Relaxed crystal structures

PbI2 (P42/nmc), relaxed in rev-vdW-DF2:
{"group": "P4_2/nmc", "origin": 1, "cell": {"a": 5.57, "c": 8.027}, "sites": [["Pb", "2a", 0, 0, 0], ["I", "4d", 0, 0.5, 0.2097]]}

PbI4 (R-3m), relaxed in rev-vdW-DF2:
{"group": "R-3m", "cell": {"a": 4.543, "c": 40.486}, "sites": [["Pb", "3a", 0, 0, 0], ["I", "6c", 0, 0, 0.3805], ["I", "6c", 0, 0, 0.4664]]}

PbI2 (R-3m), relaxed in rev-vdW-DF2:
{"group": "R-3m", "cell": {"a": 4.571, "c": 42.38}, "sites": [["Pb", "6c", 0, 0, 0.083], ["I", "6c", 0, 0, 0.2056], ["I", "6c", 0, 0, 0.3715]]}
